Relaxed surfaces of Nb3B4 (Immm)

Miller indices refer to the conventional cell with roughly a = 3.2 Å, b = 3.3 Å, c = 14.2 Å. A slab's termination, or an adsorbate's site, needn't be the most stable one. Unless it was free, the lattice is the bulk crystal's, which may come from another functional.

A (001) slab with O added as an adsorbate (32 B, 24 Nb and 1 O atoms), relaxed in RPBE with the first 28 atoms held:
57
Lattice="0 6.6461 0 -6.3284 -3.323 0 0 0 27.1189" pbc="T T F"
Nb -4.746 0 6.198
Nb -1.582 0 6.198
Nb -4.746 3.323 6.198
Nb -1.582 3.323 6.198
B -3.164 -1.662 6.901
B -3.164 1.662 6.901
B 0 1.662 6.901
B 0 4.985 6.901
B -4.746 -1.662 7.817
B -4.746 1.662 7.817
B -1.582 1.662 7.817
B -1.582 4.985 7.817
Nb -3.164 0 8.763
Nb 0 0 8.763
Nb -3.164 3.323 8.763
Nb 0 3.323 8.763
B -4.746 -1.662 9.674
B -4.746 1.662 9.674
B -1.582 1.662 9.674
B -1.582 4.985 9.674
B -3.164 -1.662 10.637
B -3.164 1.662 10.637
B 0 1.662 10.637
B 0 4.985 10.637
Nb -4.746 0 11.389
Nb -1.582 0 11.389
Nb -4.746 3.323 11.389
Nb -1.582 3.323 11.389
Nb -6.325 -1.662 13.221
Nb -3.164 -1.662 13.227
Nb -3.168 1.662 13.221
Nb 0 4.985 13.227
B -4.746 0 13.98
B -1.582 0.005 13.971
B -4.746 3.323 13.98
B -1.582 3.318 13.971
B -6.324 -3.319 14.938
B -6.324 -0.004 14.938
B -3.169 0.004 14.938
B -3.169 3.319 14.938
Nb -1.582 1.662 15.843
Nb -1.582 4.985 15.836
Nb -4.758 -1.662 15.859
Nb -4.735 1.662 15.859
B -6.317 -0.002 16.79
B -3.176 0.002 16.79
B -6.317 3.325 16.79
B -3.176 3.321 16.79
B -1.582 -0.059 17.634
B -1.582 3.383 17.634
B -4.746 0 17.745
B -4.746 3.323 17.745
Nb -3.175 -1.662 18.392
Nb -6.318 1.662 18.392
Nb -3.011 1.662 18.533
Nb -0.153 1.662 18.533
O -1.582 1.662 19.939

A (001) slab with O added as an adsorbate (32 B, 24 Nb and 1 O atoms), relaxed in RPBE with the first 28 atoms held:
57
Lattice="0 6.6461 0 -6.3284 -3.323 0 0 0 27.1189" pbc="T T F"
Nb -4.746 0 6.198
Nb -1.582 0 6.198
Nb -4.746 3.323 6.198
Nb -1.582 3.323 6.198
B -3.164 -1.662 6.901
B -3.164 1.662 6.901
B 0 1.662 6.901
B 0 4.985 6.901
B -4.746 -1.662 7.817
B -4.746 1.662 7.817
B -1.582 1.662 7.817
B -1.582 4.985 7.817
Nb -3.164 0 8.763
Nb 0 0 8.763
Nb -3.164 3.323 8.763
Nb 0 3.323 8.763
B -4.746 -1.662 9.674
B -4.746 1.662 9.674
B -1.582 1.662 9.674
B -1.582 4.985 9.674
B -3.164 -1.662 10.637
B -3.164 1.662 10.637
B 0 1.662 10.637
B 0 4.985 10.637
Nb -4.746 0 11.389
Nb -1.582 0 11.389
Nb -4.746 3.323 11.389
Nb -1.582 3.323 11.389
Nb -3.165 -1.662 13.237
Nb -3.164 1.662 13.237
Nb 0 1.662 13.226
Nb 0 4.985 13.213
B -4.752 0.001 13.973
B -1.577 -0.001 13.973
B -4.752 3.322 13.973
B -1.577 3.324 13.973
B -3.164 0 14.939
B -3.164 3.323 14.939
B 0 3.324 14.934
B 0 6.645 14.934
Nb -4.757 -1.662 15.848
Nb -4.745 1.662 15.848
Nb -1.572 1.662 15.848
Nb -1.583 4.985 15.848
B -3.164 0 16.78
B -3.164 3.323 16.78
B 0 3.336 16.797
B 0 6.633 16.797
B -4.755 0.007 17.705
B -1.573 -0.007 17.705
B -4.755 3.316 17.705
B -1.573 3.33 17.705
Nb -3.178 -1.662 18.369
Nb -3.151 1.662 18.369
Nb 0 4.985 18.414
Nb 0 1.662 18.691
O 0 1.662 20.455

A (112) slab (16 B and 12 Nb atoms), relaxed in RPBE:
28
Lattice="4.5886 0 0 -0.1123 7.4538 0 0 0 22.3485" pbc="T T F"
B 1.228 1.473 7.493
Nb 3.508 2.112 7.664
B 0.045 5.874 7.716
B 0.117 0.141 7.929
Nb 2.308 6.78 8.013
Nb 1.213 3.89 8.212
B 3.495 4.63 8.194
B 3.611 0.746 9.592
Nb 1.308 1.449 9.832
B 2.407 5.18 9.782
Nb 0.104 6.048 10.099
Nb 3.623 3.193 10.33
B 2.406 6.91 10.359
B 1.322 3.921 10.568
B 1.422 0.01 11.78
Nb 3.709 0.739 12.019
B 0.225 4.475 11.99
Nb 2.527 5.337 12.25
Nb 1.435 2.482 12.516
B 0.225 6.205 12.567
B 3.721 3.186 12.756
Nb 1.531 0.041 14.137
B 3.725 6.755 14.154
Nb 0.323 4.605 14.335
B 2.626 3.79 14.42
B 2.586 5.511 14.632
Nb 3.824 1.819 14.684
B 1.515 2.458 14.855

A (112) slab with O added as an adsorbate (32 B, 24 Nb and 1 O atoms), relaxed in RPBE with the first 28 atoms held:
57
Lattice="4.4763 7.4538 0 -4.7008 7.4538 0 0 0 22.3485" pbc="T T F"
B -3.473 8.927 6.243
B 1.116 8.927 6.243
Nb -1.08 2.112 6.414
Nb -1.193 9.566 6.414
B 0.045 5.874 6.466
B -0.067 13.327 6.466
B -4.584 7.595 6.679
B 0.005 7.595 6.679
Nb -2.28 6.78 6.763
Nb 2.308 6.78 6.763
B -1.093 4.63 6.944
B -1.206 12.083 6.944
Nb 1.213 3.89 6.962
Nb 1.101 11.344 6.962
B -1.09 8.2 8.342
B 3.499 8.2 8.342
B -2.182 5.18 8.532
B 2.407 5.18 8.532
Nb -3.393 8.903 8.582
Nb 1.196 8.903 8.582
Nb 0.104 6.048 8.849
Nb -0.008 13.502 8.849
Nb -0.965 3.193 9.08
B -2.183 6.91 9.109
B 2.406 6.91 9.109
Nb -1.078 10.646 9.08
B 1.322 3.921 9.318
B 1.209 11.375 9.318
B -3.275 7.463 10.541
B 1.312 7.467 10.531
B 0.226 4.472 10.739
B 0.118 11.928 10.734
Nb -0.991 8.192 10.771
Nb 3.6 8.194 10.771
Nb -2.064 5.336 10.991
Nb 2.527 5.334 11.006
Nb 1.44 2.482 11.267
B 0.224 6.207 11.312
Nb 1.322 9.938 11.264
B 0.107 13.656 11.304
B -0.862 3.18 11.502
B -0.976 10.649 11.496
B -0.85 6.724 12.843
B 3.735 6.768 12.862
Nb -3.15 7.476 12.911
Nb 1.418 7.506 12.888
Nb 0.323 4.611 13.088
B -2.041 11.294 13.107
Nb 0.235 12.061 13.076
B -1.965 3.78 13.195
Nb -0.783 1.822 13.437
B -1.992 5.496 13.378
B 2.592 5.542 13.382
Nb -0.892 9.297 13.441
B 1.412 9.879 13.6
B 1.512 2.585 13.691
O -2.815 8.921 14.523

A (112) slab with O added as an adsorbate (32 B, 24 Nb and 1 O atoms), relaxed in RPBE with the first 28 atoms held:
57
Lattice="4.4763 7.4538 0 -4.7008 7.4538 0 0 0 22.3485" pbc="T T F"
B -3.473 8.927 6.243
B 1.116 8.927 6.243
Nb -1.08 2.112 6.414
Nb -1.193 9.566 6.414
B 0.045 5.874 6.466
B -0.067 13.327 6.466
B -4.584 7.595 6.679
B 0.005 7.595 6.679
Nb -2.28 6.78 6.763
Nb 2.308 6.78 6.763
B -1.093 4.63 6.944
B -1.206 12.083 6.944
Nb 1.213 3.89 6.962
Nb 1.101 11.344 6.962
B -1.09 8.2 8.342
B 3.499 8.2 8.342
B -2.182 5.18 8.532
B 2.407 5.18 8.532
Nb -3.393 8.903 8.582
Nb 1.196 8.903 8.582
Nb 0.104 6.048 8.849
Nb -0.008 13.502 8.849
Nb -0.965 3.193 9.08
B -2.183 6.91 9.109
B 2.406 6.91 9.109
Nb -1.078 10.646 9.08
B 1.322 3.921 9.318
B 1.209 11.375 9.318
B -3.273 7.462 10.528
B 1.315 7.463 10.53
B 0.226 4.478 10.746
B 0.113 11.93 10.736
Nb -0.99 8.189 10.765
Nb 3.602 8.192 10.763
Nb -2.056 5.33 10.997
Nb 2.521 5.339 10.994
Nb 1.428 2.493 11.297
B 0.224 6.215 11.297
Nb 1.321 9.931 11.262
B 0.111 13.658 11.302
B -0.869 3.195 11.527
B -0.991 10.653 11.516
B -0.848 6.735 12.901
B 3.72 6.777 12.908
Nb -3.157 7.467 12.88
Nb 1.418 7.476 12.894
B -1.992 3.779 13.069
Nb 0.332 4.606 13.12
B -2.003 11.251 13.055
Nb 0.236 12.07 13.074
Nb -0.747 1.819 13.44
B -1.996 5.491 13.381
B 2.598 5.504 13.383
Nb -0.851 9.259 13.417
B 1.422 9.875 13.587
B -3.093 9.914 13.783
O 0.574 3.006 14.625
